Relaxed surfaces of Al5Ni8Mn7 (R3m)

Miller indices refer to the conventional cell with roughly a = 4.1 Å, c = 50.5 Å. A slab's termination, or an adsorbate's site, needn't be the most stable one. Unless it was free, the lattice is the bulk crystal's, which may come from another functional.

A (0 1 -1 20) slab (25 Al, 35 Mn and 40 Ni atoms, net moment 76.3 μB), relaxed in r2SCAN with the first 20 atoms held:
100
Lattice="4.1143 0 0 0 29.1011 0 0 0 22.6967" pbc="T T F"
Al 0 0.032 11.344
Mn 0 14.584 11.346
Ni 2.057 16.027 11.329
Al 0 17.494 11.347
Ni 2.057 18.92 11.306
Mn 0 20.37 11.298
Ni 2.057 21.852 11.336
Al 0 23.251 11.257
Mn 2.057 24.754 11.324
Mn 0 26.224 11.346
Mn 2.057 1.523 11.395
Mn 0 2.985 11.405
Ni 2.057 4.419 11.376
Al 0 5.92 11.44
Ni 2.057 7.331 11.378
Mn 0 8.784 11.375
Ni 2.057 10.245 11.384
Al 0 11.679 11.354
Ni 2.057 13.138 11.359
Ni 2.057 27.689 11.36
Mn 2.057 1.486 7.083
Al 0 5.809 7.138
Mn 0 26.104 7.079
Al 0 29.02 7.078
Mn 0 3.01 7.168
Mn 2.057 7.409 7.166
Mn 0 8.935 7.223
Al 0 11.716 7.241
Mn 0 14.581 7.185
Al 0 17.455 7.222
Mn 0 20.329 7.158
Al 0 23.237 7.222
Ni 2.057 24.582 7.324
Ni 2.057 4.497 7.426
Ni 2.057 10.334 7.425
Ni 2.057 13.079 7.41
Ni 2.057 16.083 7.397
Ni 2.057 18.836 7.389
Ni 2.057 21.849 7.364
Ni 2.057 27.696 7.358
Al 2.057 26.115 9.18
Mn 0 27.648 9.232
Mn 2.057 0.074 9.285
Ni 0 1.515 9.305
Al 2.057 2.921 9.275
Mn 0 4.458 9.316
Mn 2.057 5.972 9.348
Ni 0 7.374 9.298
Ni 0 10.261 9.339
Ni 0 13.14 9.323
Al 2.057 14.578 9.298
Ni 0 16.021 9.315
Mn 2.057 17.464 9.33
Ni 0 18.91 9.293
Al 2.057 20.369 9.283
Ni 0 21.786 9.268
Mn 2.057 23.248 9.289
Ni 0 24.731 9.286
Al 2.057 8.841 9.373
Mn 2.057 11.707 9.369
Ni 0 15.991 13.348
Al 2.057 20.274 13.327
Mn 2.057 0.107 13.402
Ni 0 1.545 13.421
Ni 0 4.44 13.423
Mn 2.057 5.894 13.386
Ni 0 7.361 13.426
Al 2.057 8.791 13.421
Ni 0 10.236 13.4
Mn 2.057 11.681 13.364
Ni 0 13.122 13.377
Al 2.057 14.556 13.39
Mn 2.057 17.446 13.371
Ni 0 18.88 13.404
Mn 0 21.822 13.404
Mn 2.057 23.35 13.396
Ni 0 24.775 13.417
Al 2.057 26.203 13.427
Al 2.057 3.035 13.505
Mn 0 27.725 13.473
Ni 2.057 1.475 15.342
Ni 2.057 7.286 15.322
Ni 2.057 10.302 15.31
Ni 2.057 13.043 15.307
Ni 2.057 15.995 15.302
Ni 2.057 21.812 15.259
Ni 2.057 27.778 15.335
Ni 2.057 4.554 15.355
Al 0 17.253 15.445
Al 0 5.913 15.493
Mn 0 8.801 15.539
Al 0 11.672 15.471
Mn 0 14.506 15.51
Mn 0 20.37 15.515
Al 0 0.157 15.602
Mn 0 3.004 15.565
Mn 2.057 18.852 15.562
Al 0 23.171 15.572
Mn 2.057 24.763 15.605
Mn 0 26.322 15.587

A (11-20) slab (25 Al, 35 Mn and 40 Ni atoms, net moment 76.2 μB), relaxed in r2SCAN:
100
Lattice="7.1262 0 0 2.3754 16.8115 0 0 0 22.5086" pbc="T T F"
Mn 2.339 4.251 6.939
Mn 4.8 0.792 6.96
Mn 2.36 1.638 6.996
Al 4.819 3.41 6.993
Mn 7.036 5.173 7.021
Al 2.505 16.688 6.976
Mn 4.721 8.45 7.094
Mn 2.391 11.771 7.103
Mn 7.203 14.987 7.075
Ni 7.094 2.477 7.239
Al 2.324 6.884 7.16
Al 7.12 10.089 7.156
Al 4.792 13.433 7.157
Ni 4.623 5.882 7.268
Ni 7.14 7.656 7.321
Ni 2.308 9.275 7.345
Ni 4.817 10.978 7.336
Ni 7.083 12.523 7.337
Ni 2.491 14.279 7.314
Ni 4.794 15.907 7.281
Mn 1.201 0.821 9.144
Al 1.191 3.375 9.147
Mn 5.904 1.645 9.175
Ni 3.55 2.513 9.166
Mn 5.906 4.226 9.15
Mn 3.478 5.06 9.185
Ni 1.115 5.901 9.203
Al 5.873 6.816 9.2
Ni 3.52 7.584 9.229
Ni 5.915 9.274 9.234
Al 3.561 10.093 9.215
Ni 8.321 10.937 9.237
Ni 3.587 12.594 9.235
Al 8.354 13.437 9.206
Ni 5.994 14.263 9.224
Ni 8.373 15.948 9.178
Al 6.005 16.73 9.154
Mn 8.281 8.431 9.276
Mn 5.951 11.766 9.284
Mn 3.615 15.086 9.252
Mn 4.757 0.811 11.254
Mn 2.377 1.695 11.254
Ni 7.109 2.507 11.254
Al 4.722 3.351 11.254
Mn 2.324 4.236 11.254
Mn 7.068 5.072 11.254
Ni 4.683 5.881 11.254
Al 2.317 6.811 11.254
Ni 7.056 7.56 11.254
Mn 4.718 8.416 11.254
Ni 2.379 9.288 11.254
Al 7.117 10.087 11.254
Ni 4.733 10.92 11.254
Mn 2.389 11.766 11.254
Ni 7.172 12.614 11.254
Al 4.787 13.458 11.254
Ni 2.404 14.243 11.254
Mn 7.184 15.096 11.254
Ni 4.827 15.991 11.254
Al 2.413 16.718 11.254
Mn 8.281 8.431 13.233
Mn 5.951 11.766 13.224
Mn 5.904 1.645 13.333
Ni 3.55 2.513 13.343
Mn 3.478 5.06 13.324
Ni 1.115 5.901 13.305
Al 5.873 6.816 13.308
Ni 3.52 7.584 13.279
Ni 5.915 9.274 13.275
Al 3.561 10.093 13.294
Ni 8.321 10.937 13.272
Ni 3.587 12.594 13.274
Al 8.354 13.437 13.302
Ni 5.994 14.263 13.284
Mn 3.615 15.086 13.257
Ni 8.373 15.948 13.33
Mn 1.201 0.821 13.365
Al 1.191 3.375 13.362
Mn 5.906 4.226 13.358
Al 6.005 16.73 13.354
Ni 4.623 5.882 15.24
Ni 7.14 7.656 15.188
Ni 2.308 9.275 15.164
Ni 4.817 10.978 15.173
Ni 7.083 12.523 15.172
Ni 2.491 14.279 15.195
Ni 4.794 15.907 15.228
Ni 7.094 2.477 15.27
Al 2.324 6.884 15.349
Mn 4.721 8.45 15.415
Al 7.12 10.089 15.353
Mn 2.391 11.771 15.406
Al 4.792 13.433 15.351
Mn 7.203 14.987 15.434
Mn 4.8 0.792 15.549
Mn 2.36 1.638 15.512
Al 4.819 3.41 15.515
Mn 7.036 5.173 15.488
Al 2.505 16.688 15.532
Mn 2.339 4.251 15.57

A (0001) slab (5 Al, 7 Mn and 8 Ni atoms, net moment 15.3 μB), relaxed in r2SCAN with the first 10 atoms held:
20
Lattice="4.1143 0 0 -2.0571 3.5631 0 0 0 30.2408" pbc="T T F"
Al 0 2.375 11.298
Ni 0 0 12.088
Mn 2.057 1.188 12.919
Ni 0 2.375 13.806
Al 0 0 14.55
Mn 2.057 1.188 15.473
Mn 0 2.375 16.34
Ni 0 0 17.197
Al 2.057 1.188 18.019
Mn 0 2.375 18.922
Ni 0 0 7.389
Al 2.057 1.188 7.971
Ni 0 2.375 8.729
Mn 0 0 9.644
Ni 2.057 1.188 10.465
Mn 0 0 19.716
Ni 2.057 1.188 20.539
Al 0 2.375 21.582
Ni 0 0 22.073
Mn 2.057 1.188 23.051

A (11-23) slab (25 Al, 35 Mn and 40 Ni atoms, net moment 74.9 μB), relaxed in r2SCAN with the first 38 atoms held:
100
Lattice="7.1262 0 0 -1.1877 16.9369 0 0 0 24.3854" pbc="T T F"
Mn 5.938 11.423 10.303
Ni 3.563 12.236 10.402
Al 1.188 13.093 10.507
Ni 5.938 13.877 10.603
Mn 3.563 14.702 10.704
Ni 1.188 15.582 10.812
Al 5.938 16.32 10.902
Mn 4.751 0.3 11.014
Mn 2.375 1.16 11.12
Ni 0 2.012 11.224
Al 4.751 2.827 11.324
Mn 2.375 3.723 11.433
Mn 0 4.569 11.537
Ni 4.751 5.368 11.635
Al 2.375 6.281 11.746
Ni 0 7.039 11.839
Mn 4.751 7.871 11.941
Ni 2.375 8.716 12.044
Al 0 9.514 12.142
Ni 4.751 10.355 12.245
Mn 2.375 11.173 12.345
Ni 0 11.986 12.444
Al 4.751 12.843 12.549
Ni 2.375 13.627 12.645
Mn 0 14.452 12.746
Ni 4.751 15.333 12.854
Al 2.375 16.07 12.944
Mn 1.188 0.05 13.056
Mn 5.938 0.91 13.162
Ni 3.563 1.762 13.266
Al 1.188 2.577 13.366
Mn 5.938 3.473 13.475
Mn 3.563 4.319 13.579
Ni 1.188 5.119 13.677
Al 5.938 6.031 13.788
Ni 3.563 6.79 13.881
Mn 1.188 7.621 13.983
Ni 5.938 8.466 14.086
Al 4.9 3.348 7.182
Mn 2.4 4.086 7.19
Mn -0.031 5.232 7.319
Ni 0.097 2.757 7.396
Ni 4.695 5.814 7.69
Al 2.383 6.775 7.682
Mn 4.76 8.379 7.795
Ni 0.079 7.618 7.931
Al 0.009 10.038 8.043
Ni 2.335 9.163 8.132
Mn 2.378 11.678 8.195
Ni 4.795 10.858 8.306
Al 4.757 13.325 8.441
Ni -0.04 12.434 8.501
Mn 0.035 14.904 8.589
Mn 1.121 0.577 8.712
Ni 2.431 14.141 8.702
Al 2.429 16.587 8.749
Mn 5.844 1.369 8.949
Ni 4.747 15.768 8.899
Ni 3.538 2.238 9.128
Al 1.246 3.106 9.353
Mn 5.978 3.976 9.369
Mn 3.531 4.773 9.484
Ni 1.17 5.632 9.609
Al 5.932 6.539 9.706
Ni 3.568 7.276 9.819
Mn 1.198 8.122 9.964
Ni 5.944 8.964 10.021
Al 3.572 9.763 10.105
Ni 1.194 10.604 10.225
Al 3.567 9.268 14.18
Ni 1.185 10.102 14.261
Mn 5.935 10.934 14.329
Ni 3.557 11.74 14.457
Al 1.181 12.576 14.565
Ni 5.941 13.395 14.673
Mn 3.565 14.209 14.738
Ni 1.2 15.066 14.844
Al 5.98 15.812 14.981
Mn 3.596 16.727 15.088
Mn 2.458 0.623 15.339
Ni 0.029 1.444 15.345
Al 4.863 2.375 15.483
Ni 4.675 4.871 15.597
Mn 2.361 3.177 15.655
Mn -0.055 4.107 15.74
Al 2.361 5.825 15.846
Ni 0.032 6.606 15.799
Ni 2.337 8.23 15.976
Mn 4.747 7.388 16.105
Al 0 9.026 16.245
Ni 4.807 9.928 16.169
Ni -0.062 11.484 16.351
Mn 2.373 10.666 16.483
Ni 2.403 13.144 16.54
Al 4.743 12.363 16.624
Ni 4.692 14.875 16.787
Mn 0.005 13.933 16.88
Al 2.327 15.47 17.066
Mn 5.652 0.41 17.286
Mn -0.166 16.586 17.282
